Relaxed structures: Pm-3m BaZrO3(100) on Cmc21 Sr2Nb2O7(010)

4 cells of BaZrO3(100) on 3 of Sr2Nb2O7(010), with [011] along [001]; the film is strained by +0.1% and −3.7% in the plane and +1.1% along its normal. The learned potential PET-MAD placed the film on the substrate, for up to three pairs of terminations. DFT then relaxed up to 6 Å on each side of the interface, with the rest of the substrate held and the rest of the film rigid, and the same atoms of each slab alone.

The interface (20 Ba, 24 Nb, 144 O, 24 Sr and 20 Zr atoms), relaxed in r2SCAN+rVV10:
232
Lattice="0 5.7132 0 -11.8827 0 0 0 0 60.48" pbc="T T F"
O -11.88 1.044 7.268
O -7.919 1.044 7.268
O -3.958 1.044 7.268
O -11.88 3.892 7.646
O -7.919 3.892 7.646
O -3.958 3.892 7.646
Sr -9.9 2.408 7.957
Sr -5.94 2.408 7.957
Sr -1.979 2.408 7.957
Nb -11.878 5.456 8.54
Nb -7.917 5.456 8.54
Nb -3.956 5.456 8.54
O -9.9 5.666 8.921
O -5.94 5.666 8.921
O -1.979 5.666 8.921
O -11.881 1.749 9.949
O -7.92 1.749 9.949
O -3.959 1.749 9.949
O -11.881 4.607 10.493
O -7.92 4.607 10.493
O -3.959 4.607 10.493
Nb -11.871 2.877 11.404
Nb -7.91 2.877 11.404
Nb -3.949 2.877 11.404
Sr -9.897 0.021 11.556
Sr -5.936 0.021 11.556
Sr -1.975 0.021 11.556
O -9.901 2.993 11.638
O -5.94 2.993 11.638
O -1.979 2.993 11.638
O -7.922 1.424 12.745
O -3.961 1.424 12.745
O 0 1.424 12.745
O -7.922 4.28 13.161
O -3.961 4.28 13.161
O 0 4.28 13.161
O -9.902 0.142 14.256
O -5.941 0.142 14.256
O -1.98 0.142 14.256
Sr -9.902 2.875 14.33
Sr -5.941 2.875 14.33
Sr -1.98 2.875 14.33
Nb -7.922 0.006 14.507
Nb -3.961 0.006 14.507
Nb 0 0.006 14.507
O -7.922 1.74 15.425
O -3.961 1.74 15.425
O 0 1.74 15.425
O -7.922 4.558 15.928
O -3.961 4.558 15.928
O 0 4.558 15.928
O -9.902 2.883 16.98
O -5.941 2.883 16.98
O -1.98 2.883 16.98
Nb -7.922 2.689 17.282
Nb -3.961 2.689 17.282
Nb 0 2.689 17.282
O -7.922 1.18 18.294
O -3.961 1.18 18.294
O 0 1.18 18.294
Sr -9.902 5.352 18.45
Sr -5.941 5.352 18.45
Sr -1.98 5.352 18.45
O -7.922 3.9 18.696
O -3.961 3.9 18.696
O 0 3.9 18.696
O -9.902 1.043 20.536
O -5.941 1.043 20.536
O -1.98 1.043 20.536
Sr -7.922 2.495 20.782
Sr -3.961 2.495 20.782
Sr 0 2.495 20.782
O -9.902 4.036 20.938
O -5.941 4.036 20.938
O -1.98 4.036 20.938
Nb -9.902 5.546 21.95
Nb -5.941 5.546 21.95
Nb -1.98 5.546 21.95
O -7.922 0.026 22.252
O -3.961 0.026 22.252
O 0 0.026 22.252
O -9.902 1.701 23.305
O -5.941 1.701 23.305
O -1.98 1.701 23.305
O -9.902 4.597 23.807
O -5.941 4.597 23.807
O -1.98 4.597 23.807
Nb -9.902 2.863 24.725
Nb -5.941 2.863 24.725
Nb -1.98 2.863 24.725
Sr -7.922 0.018 24.902
Sr -3.961 0.018 24.902
Sr 0 0.018 24.902
O -7.922 2.998 24.976
O -3.961 2.998 24.976
O 0 2.998 24.976
O -9.902 1.424 26.071
O -5.941 1.424 26.071
O -1.98 1.424 26.071
O -9.902 4.28 26.487
O -5.941 4.28 26.487
O -1.98 4.28 26.487
O -3.961 0.041 27.646
O -11.88 0.197 27.552
O -7.924 0.197 27.553
Sr -3.96 2.885 27.634
Sr -7.922 2.88 27.694
Sr -0.001 2.879 27.696
Nb -9.901 0.032 27.796
Nb -5.954 0.004 27.84
Nb -1.965 0.003 27.842
O -5.881 1.754 28.749
O -9.902 1.698 28.781
O -2.041 1.75 28.754
O -9.903 4.501 29.172
O -6.173 4.557 29.248
O -1.746 4.555 29.249
O -7.924 2.549 30.324
O 0 2.539 30.33
O -3.961 3.15 30.382
Nb -5.926 2.664 30.635
Nb -2.002 2.665 30.639
Nb -9.905 2.732 30.663
Sr -7.914 5.628 31.33
Sr -0.01 5.64 31.338
O -5.651 1.127 31.502
O -2.28 1.132 31.517
O -9.908 4.154 31.729
O -9.896 1.315 31.877
O -6.268 3.892 32.029
O -1.649 3.891 32.031
Sr -3.965 4.979 32.137
O -11.487 5.584 33.881
O -8.315 5.561 33.875
Zr -9.888 1.255 34.121
Zr -6.891 4.079 34.211
Zr -1.002 4.072 34.212
O -5.359 5.526 34.202
O -2.572 5.477 34.216
O -11.36 2.688 34.337
O -8.386 2.665 34.339
Zr -3.944 1.31 34.464
O -5.383 2.708 34.467
O -2.453 2.653 34.488
O -9.884 1.07 36.222
Ba -0.921 1.24 36.246
Ba -6.971 1.252 36.245
Ba -9.892 4.061 36.209
Ba -3.945 4.13 36.343
O -6.959 4.228 36.286
O -0.917 4.22 36.288
O -3.952 1.16 36.402
Zr -9.881 1.222 38.413
O -11.489 2.529 38.367
O -5.558 2.549 38.399
O -8.537 2.802 38.353
O -2.57 2.796 38.415
Zr -6.921 4.11 38.42
Zr -0.96 4.107 38.42
Zr -3.942 1.243 38.49
O -11.221 5.383 38.475
O -5.296 5.393 38.488
O -8.255 5.677 38.48
O -2.325 5.652 38.467
O -9.879 1.241 40.544
Ba -6.908 1.241 40.544
O -3.938 1.241 40.544
Ba -0.967 1.241 40.544
Ba -9.879 4.098 40.544
O -6.908 4.098 40.544
Ba -3.938 4.098 40.544
O -0.967 4.098 40.544
Zr -9.879 1.241 42.666
Zr -3.938 1.241 42.666
O -11.364 2.67 42.666
O -8.393 2.67 42.666
O -5.423 2.67 42.666
O -2.452 2.67 42.666
Zr -6.908 4.098 42.666
Zr -0.967 4.098 42.666
O -11.364 5.526 42.666
O -8.393 5.526 42.666
O -5.423 5.526 42.666
O -2.452 5.526 42.666
O -9.879 1.241 44.787
Ba -6.908 1.241 44.787
O -3.938 1.241 44.787
Ba -0.967 1.241 44.787
Ba -9.879 4.098 44.787
O -6.908 4.098 44.787
Ba -3.938 4.098 44.787
O -0.967 4.098 44.787
Zr -9.879 1.241 46.908
Zr -3.938 1.241 46.908
O -11.364 2.67 46.908
O -8.393 2.67 46.908
O -5.423 2.67 46.908
O -2.452 2.67 46.908
Zr -6.908 4.098 46.908
Zr -0.967 4.098 46.908
O -11.364 5.526 46.908
O -8.393 5.526 46.908
O -5.423 5.526 46.908
O -2.452 5.526 46.908
O -9.878 1.241 49.016
Ba -6.907 1.242 48.998
O -3.936 1.241 49.016
Ba -0.965 1.242 48.998
Ba -9.877 4.099 48.998
O -6.907 4.097 49.016
Ba -3.936 4.099 48.998
O -0.965 4.097 49.016
Zr -9.878 1.24 51.181
Zr -3.937 1.24 51.181
O -11.37 2.664 51.158
O -8.394 2.667 51.16
O -5.428 2.664 51.158
O -2.453 2.667 51.16
Zr -6.907 4.097 51.181
Zr -0.966 4.097 51.181
O -11.365 5.523 51.16
O -8.399 5.52 51.158
O -5.423 5.523 51.16
O -2.458 5.52 51.158
Ba -6.9 1.245 53.126
Ba -0.959 1.245 53.126
Ba -9.871 4.102 53.126
Ba -3.93 4.102 53.126
O -9.883 1.235 53.245
O -3.942 1.235 53.245
O -6.912 4.091 53.245
O -0.971 4.091 53.245

The strained slab of Pm-3m BaZrO3(100) alone (20 Ba, 60 O and 20 Zr atoms), relaxed in r2SCAN+rVV10:
100
Lattice="0 5.7132 0 -11.8827 0 0 0 0 32" pbc="T T F"
Zr -9.881 1.233 6.55
O -8.369 2.637 6.504
O -2.428 2.636 6.507
O -11.341 2.681 6.513
O -5.4 2.681 6.514
Zr -6.909 4.09 6.549
O -11.382 5.536 6.505
O -8.413 5.495 6.516
O -5.441 5.535 6.501
O -2.471 5.494 6.514
Zr -3.939 1.232 6.55
Zr -0.968 4.089 6.55
Ba -6.908 1.236 8.486
Ba -0.97 1.235 8.486
Ba -9.878 4.092 8.485
Ba -3.938 4.09 8.486
O -9.878 1.232 8.56
O -3.938 1.23 8.56
O -6.905 4.088 8.56
O -0.963 4.088 8.56
Zr -9.881 1.233 10.697
Zr -3.94 1.232 10.7
O -11.518 2.505 10.69
O -5.577 2.504 10.689
O -8.544 2.813 10.685
O -2.604 2.814 10.685
Zr -6.91 4.09 10.697
Zr -0.968 4.09 10.697
O -11.21 5.36 10.685
O -5.268 5.359 10.687
O -8.242 5.671 10.687
O -2.3 5.673 10.688
O -9.879 1.233 12.799
Ba -6.908 1.233 12.799
O -3.938 1.233 12.799
Ba -0.967 1.233 12.799
Ba -9.879 4.09 12.799
O -6.908 4.09 12.799
Ba -3.938 4.09 12.799
O -0.967 4.09 12.799
Zr -9.879 1.233 14.92
Zr -3.938 1.233 14.92
O -11.364 2.661 14.92
O -8.394 2.661 14.92
O -5.423 2.661 14.92
O -2.453 2.661 14.92
Zr -6.908 4.09 14.92
Zr -0.967 4.09 14.92
O -11.364 5.518 14.92
O -8.394 5.518 14.92
O -5.423 5.518 14.92
O -2.453 5.518 14.92
O -9.879 1.233 17.041
Ba -6.908 1.233 17.041
O -3.938 1.233 17.041
Ba -0.967 1.233 17.041
Ba -9.879 4.09 17.041
O -6.908 4.09 17.041
Ba -3.938 4.09 17.041
O -0.967 4.09 17.041
Zr -9.879 1.233 19.162
Zr -3.938 1.233 19.162
O -11.364 2.661 19.162
O -8.394 2.661 19.162
O -5.423 2.661 19.162
O -2.453 2.661 19.162
Zr -6.908 4.09 19.162
Zr -0.967 4.09 19.162
O -11.364 5.518 19.162
O -8.394 5.518 19.162
O -5.423 5.518 19.162
O -2.453 5.518 19.162
O -9.878 1.232 21.27
Ba -6.907 1.234 21.252
O -3.937 1.232 21.27
Ba -0.965 1.234 21.252
Ba -9.877 4.09 21.252
O -6.907 4.089 21.27
Ba -3.936 4.09 21.252
O -0.966 4.089 21.27
Zr -9.878 1.232 23.436
Zr -3.937 1.232 23.436
O -11.37 2.655 23.412
O -8.394 2.658 23.415
O -5.428 2.655 23.412
O -2.453 2.658 23.415
Zr -6.908 4.089 23.436
Zr -0.966 4.089 23.436
O -11.365 5.515 23.415
O -8.399 5.512 23.412
O -5.423 5.515 23.415
O -2.458 5.512 23.412
Ba -6.901 1.236 25.38
Ba -0.959 1.236 25.38
Ba -9.871 4.093 25.38
Ba -3.93 4.093 25.38
O -9.883 1.226 25.499
O -3.942 1.226 25.499
O -6.913 4.083 25.499
O -0.971 4.083 25.499

The interface (20 Ba, 24 Nb, 144 O, 24 Sr and 20 Zr atoms), relaxed in r2SCAN+rVV10:
232
Lattice="0 5.7132 0 -11.8827 0 0 0 0 60.48" pbc="T T F"
O -11.88 1.044 7.246
O -7.919 1.044 7.246
O -3.958 1.044 7.246
O -11.88 3.892 7.624
O -7.919 3.892 7.624
O -3.958 3.892 7.624
Sr -9.9 2.408 7.935
Sr -5.94 2.408 7.935
Sr -1.979 2.408 7.935
Nb -11.878 5.456 8.518
Nb -7.917 5.456 8.518
Nb -3.956 5.456 8.518
O -9.9 5.666 8.9
O -5.94 5.666 8.9
O -1.979 5.666 8.9
O -11.881 1.749 9.927
O -7.92 1.749 9.927
O -3.959 1.749 9.927
O -11.881 4.607 10.472
O -7.92 4.607 10.472
O -3.959 4.607 10.472
Nb -11.871 2.877 11.382
Nb -7.91 2.877 11.382
Nb -3.949 2.877 11.382
Sr -9.897 0.021 11.534
Sr -5.936 0.021 11.534
Sr -1.975 0.021 11.534
O -9.901 2.993 11.617
O -5.94 2.993 11.617
O -1.979 2.993 11.617
O -7.922 1.424 12.723
O -3.961 1.424 12.723
O 0 1.424 12.723
O -7.922 4.28 13.139
O -3.961 4.28 13.139
O 0 4.28 13.139
O -9.902 0.142 14.234
O -5.941 0.142 14.234
O -1.98 0.142 14.234
Sr -9.902 2.875 14.309
Sr -5.941 2.875 14.309
Sr -1.98 2.875 14.309
Nb -7.922 0.006 14.485
Nb -3.961 0.006 14.485
Nb 0 0.006 14.485
O -7.922 1.74 15.403
O -3.961 1.74 15.403
O 0 1.74 15.403
O -7.922 4.558 15.906
O -3.961 4.558 15.906
O 0 4.558 15.906
O -9.902 2.883 16.959
O -5.941 2.883 16.959
O -1.98 2.883 16.959
Nb -7.922 2.689 17.261
Nb -3.961 2.689 17.261
Nb 0 2.689 17.261
O -7.922 1.18 18.272
O -3.961 1.18 18.272
O 0 1.18 18.272
Sr -9.902 5.352 18.429
Sr -5.941 5.352 18.429
Sr -1.98 5.352 18.429
O -7.922 3.9 18.674
O -3.961 3.9 18.674
O 0 3.9 18.674
O -9.902 1.043 20.515
O -5.941 1.043 20.515
O -1.98 1.043 20.515
Sr -7.922 2.495 20.76
Sr -3.961 2.495 20.76
Sr 0 2.495 20.76
O -9.902 4.036 20.916
O -5.941 4.036 20.916
O -1.98 4.036 20.916
Nb -9.902 5.546 21.928
Nb -5.941 5.546 21.928
Nb -1.98 5.546 21.928
O -7.922 0.026 22.23
O -3.961 0.026 22.23
O 0 0.026 22.23
O -9.902 1.701 23.283
O -5.941 1.701 23.283
O -1.98 1.701 23.283
O -9.902 4.597 23.786
O -5.941 4.597 23.786
O -1.98 4.597 23.786
Nb -9.902 2.863 24.703
Nb -5.941 2.863 24.703
Nb -1.98 2.863 24.703
Sr -7.922 0.018 24.88
Sr -3.961 0.018 24.88
Sr 0 0.018 24.88
O -7.922 2.998 24.955
O -3.961 2.998 24.955
O 0 2.998 24.955
O -9.902 1.424 26.05
O -5.941 1.424 26.05
O -1.98 1.424 26.05
O -9.902 4.28 26.466
O -5.941 4.28 26.466
O -1.98 4.28 26.466
O -7.912 0.148 27.538
O -3.972 0.149 27.536
O -0.001 0.154 27.642
Sr -0.004 2.863 27.602
Sr -7.875 2.909 27.697
Sr -4.008 2.911 27.701
Nb -9.869 0.038 27.774
Nb -5.942 0.016 27.837
Nb -2.017 0.038 27.775
O -9.864 1.74 28.729
O -2.023 1.736 28.736
O -5.942 1.714 28.8
O -5.939 4.492 29.182
O -9.894 4.59 29.218
O -1.994 4.588 29.216
O -0.004 2.799 30.103
O -7.956 2.905 30.432
O -3.93 2.913 30.438
Nb -9.937 2.711 30.623
Nb -1.952 2.707 30.633
Nb -5.947 2.694 30.737
Sr -0.002 5.476 30.698
O -5.931 1.131 31.636
O -10.001 1.181 31.599
O -1.898 1.176 31.61
Sr -3.811 5.332 31.778
Sr -8.1 5.353 31.811
O -10.18 3.996 31.908
O -1.707 4.002 31.907
O -5.947 4.015 31.999
O -3.262 5.295 34.2
O -8.712 5.36 34.223
O -0.132 2.285 34.32
Ba -9.062 2.445 34.324
Ba -2.984 2.395 34.332
Ba -0.162 5.216 34.27
O -6.152 2.307 34.425
Ba -6.015 5.279 34.542
O -10.686 4.053 36.23
O -1.391 0.749 36.348
Zr -0.084 2.385 36.326
O -1.773 3.642 36.296
O -10.258 1.189 36.361
O -4.342 1.165 36.422
Zr -6.054 2.394 36.401
O -7.738 3.634 36.439
Zr -8.987 5.272 36.376
Zr -3.079 5.261 36.389
O -4.721 4.006 36.461
O -7.327 0.758 36.584
Ba -3.073 2.402 38.546
O -0.095 2.409 38.505
O -9.081 5.224 38.512
O -3.035 5.248 38.507
Ba -0.084 5.248 38.538
Ba -8.993 2.386 38.557
O -6.023 2.409 38.572
Ba -6.034 5.244 38.596
O -10.493 0.964 40.645
O -7.522 0.964 40.645
O -4.552 0.964 40.645
O -1.581 0.964 40.645
Zr -6.037 2.392 40.645
Zr -0.096 2.392 40.645
O -10.493 3.821 40.645
O -7.522 3.821 40.645
O -4.552 3.821 40.645
O -1.581 3.821 40.645
Zr -9.008 5.249 40.645
Zr -3.066 5.249 40.645
Ba -9.008 2.392 42.767
O -6.037 2.392 42.767
Ba -3.066 2.392 42.767
O -0.096 2.392 42.767
O -9.008 5.249 42.767
Ba -6.037 5.249 42.767
O -3.066 5.249 42.767
Ba -0.096 5.249 42.767
O -10.493 0.964 44.888
O -7.522 0.964 44.888
O -4.552 0.964 44.888
O -1.581 0.964 44.888
Zr -6.037 2.392 44.888
Zr -0.096 2.392 44.888
O -10.493 3.821 44.888
O -7.522 3.821 44.888
O -4.552 3.821 44.888
O -1.581 3.821 44.888
Zr -9.008 5.249 44.888
Zr -3.066 5.249 44.888
Ba -9.008 2.392 47.009
O -6.037 2.392 47.009
Ba -3.066 2.392 47.009
O -0.096 2.392 47.009
O -9.008 5.249 47.009
Ba -6.037 5.249 47.009
O -3.066 5.249 47.009
Ba -0.096 5.249 47.009
O -10.492 0.964 49.113
O -7.52 0.962 49.117
O -4.551 0.964 49.113
O -1.579 0.962 49.117
Zr -6.039 2.392 49.108
Zr -0.098 2.392 49.108
O -10.491 3.818 49.117
O -7.522 3.821 49.113
O -4.549 3.818 49.117
O -1.58 3.821 49.113
Zr -9.01 5.248 49.108
Zr -3.068 5.248 49.108
O -6.034 2.391 51.243
O -0.093 2.391 51.243
O -9.005 5.247 51.243
O -3.063 5.247 51.243
Ba -9.009 2.393 51.305
Ba -3.068 2.393 51.305
Ba -6.038 5.25 51.305
Ba -0.097 5.25 51.305
O -10.49 0.963 53.282
O -7.518 0.96 53.294
O -4.548 0.963 53.282
O -1.576 0.96 53.294
Zr -6.039 2.39 53.25
Zr -0.098 2.39 53.25
O -10.488 3.817 53.294
O -7.519 3.82 53.282
O -4.547 3.817 53.294
O -1.578 3.82 53.282
Zr -9.01 5.247 53.25
Zr -3.068 5.247 53.25

The strained slab of Pm-3m BaZrO3(100) alone (20 Ba, 60 O and 20 Zr atoms), relaxed in r2SCAN+rVV10:
100
Lattice="0 5.7132 0 -11.8827 0 0 0 0 32" pbc="T T F"
O -6.072 2.385 6.507
O -0.131 2.386 6.506
O -8.995 5.249 6.507
O -3.054 5.249 6.507
Ba -9.007 2.397 6.57
Ba -3.065 2.396 6.571
Ba -6.055 5.258 6.57
Ba -0.116 5.256 6.57
O -7.291 0.718 8.598
O -1.351 0.719 8.598
O -10.265 1.207 8.58
O -4.324 1.207 8.58
Zr -6.048 2.394 8.566
Zr -0.106 2.393 8.566
O -7.775 3.574 8.596
O -1.832 3.576 8.596
O -10.744 4.065 8.578
O -4.802 4.063 8.578
Zr -9.017 5.25 8.566
Zr -3.076 5.25 8.567
O -6.043 2.393 10.725
O -0.102 2.393 10.725
O -9.024 5.248 10.725
O -3.083 5.248 10.725
Ba -9.019 2.391 10.768
Ba -3.077 2.391 10.768
Ba -6.047 5.248 10.768
Ba -0.104 5.248 10.768
O -10.504 0.963 12.849
O -7.533 0.963 12.849
O -4.563 0.963 12.849
O -1.592 0.963 12.849
Zr -6.048 2.392 12.849
Zr -0.107 2.392 12.849
O -10.504 3.82 12.849
O -7.533 3.82 12.849
O -4.563 3.82 12.849
O -1.592 3.82 12.849
Zr -9.019 5.248 12.849
Zr -3.077 5.248 12.849
Ba -9.019 2.392 14.97
O -6.048 2.392 14.97
Ba -3.077 2.392 14.97
O -0.107 2.392 14.97
O -9.019 5.248 14.97
Ba -6.048 5.248 14.97
O -3.077 5.248 14.97
Ba -0.107 5.248 14.97
O -10.504 0.963 17.091
O -7.533 0.963 17.091
O -4.563 0.963 17.091
O -1.592 0.963 17.091
Zr -6.048 2.392 17.091
Zr -0.107 2.392 17.091
O -10.504 3.82 17.091
O -7.533 3.82 17.091
O -4.563 3.82 17.091
O -1.592 3.82 17.091
Zr -9.019 5.248 17.091
Zr -3.077 5.248 17.091
Ba -9.019 2.392 19.212
O -6.048 2.392 19.212
Ba -3.077 2.392 19.212
O -0.107 2.392 19.212
O -9.019 5.248 19.212
Ba -6.048 5.248 19.212
O -3.077 5.248 19.212
Ba -0.107 5.248 19.212
O -10.504 0.963 21.316
O -7.531 0.961 21.32
O -4.562 0.963 21.316
O -1.59 0.961 21.32
Zr -6.05 2.391 21.311
Zr -0.109 2.391 21.311
O -10.502 3.818 21.32
O -7.533 3.82 21.316
O -4.561 3.818 21.32
O -1.592 3.82 21.316
Zr -9.021 5.248 21.311
Zr -3.08 5.248 21.311
O -6.045 2.39 23.446
O -0.104 2.39 23.446
O -9.016 5.247 23.446
O -3.075 5.247 23.446
Ba -9.02 2.392 23.508
Ba -3.079 2.392 23.508
Ba -6.049 5.249 23.508
Ba -0.108 5.249 23.508
O -10.501 0.962 25.485
O -7.529 0.959 25.497
O -4.56 0.962 25.485
O -1.587 0.959 25.497
Zr -6.05 2.39 25.454
Zr -0.109 2.39 25.454
O -10.499 3.816 25.497
O -7.53 3.819 25.485
O -4.558 3.816 25.497
O -1.589 3.819 25.485
Zr -9.021 5.246 25.454
Zr -3.079 5.246 25.454
